Monoclinic RaPtBr3Cl3 from first principles

RaPtBr3Cl3 was modelled from RaPdCl6 (R-3m; itself a constructed crystal) by replacing Pd by Pt, then replacing 50% of the Cl by Br in an ordered pattern.

Method
HSE06: hybrid DFT (VASP), gave the structure
r2SCAN: meta-GGA DFT (VASP), relaxed for itself
PET-MAD-S 1.6: machine-learned potential, relaxed for itself

Computing times, on virtual CPUs of a shared Intel Xeon server
Method | k-points | One run
HSE06 (VASP) | 3×3×3 | 6 min on 12 CPUs
r2SCAN (VASP) | 4×4×4 | 4.6 min on 1 CPU
mBEEF (VASP) | 4×4×4 | 4 min on 1 CPU
DD-r2SCANH (VASP) | 2×2×2 | 2.8 min on 2 CPUs
PET-MAD-S 1.6 | n/a | under 1 s on 1 CPU
One run is the wall time to compute the 8-atom cell from scratch, at fixed geometry with those k-points, plus any analysis of its bands, orbitals and charges, which differs between methods. One run of DD-r2SCANH (VASP) leaves out the run for its permittivity. Semilocal runs correct the energies, forces and stresses of HSE06 (VASP) for a coarse k-mesh, and a single run's time leaves them out.

Spin-orbit coupling is left out of the properties listed below, though the crystal holds Pt and Ra. The formation energy's elemental references include the Br2 molecule. The HSE06 k-mesh is coarse, which can put its gap about 0.05 eV off.

Structure
Monoclinic, Cm (No. 8), with a = 8.110 Å, b = 10.353 Å, c = 6.615 Å, β = 113.7°
Cl 2a (0.235, 0, 0.548), 4b (0.115, 0.3406, 0.769)
Br 2a (0.795, 0, 0.465), 4b (0.380, 0.1650, 0.208)
Pt 2a (0.503, 0, 0.498)
Ra 2a (0.977, 0, 0.036)

Ra has 3 Cl at 3.18 to 3.21 Å; Pt has 3 Br at 2.46 and 3 Cl at 2.33 Å.

Properties
Method | Band gap (eV) | Formation energy (eV/atom) | Volume per atom (Å³) | Harmonic-mean hole mass (m_e)
HSE06 | 2.47 | −1.247 | 31.80 | n/a
r2SCAN | 1.38 | −1.368 | 29.97 | 1.57
PET-MAD-S 1.6 | n/a | −1.407 | 30.09 | n/a

In HSE06 the gap is nearly direct; the valence edge is mainly Br p. mBEEF in the program VASP disagrees on the harmonic-mean hole mass, giving 2.03 m_e. The hybrid DD-r2SCANH in the program VASP disagrees on the band gap, giving 3.16 eV.

Stability
At 0 K, PET-MAD-S 1.6 finds it unstable, with imaginary vibration at the zone centre (down to 27i cm⁻¹). Its HSE06 energy of mixing from RaPtCl6 and RaPtBr6 in the R-3m structure is +4 meV/atom.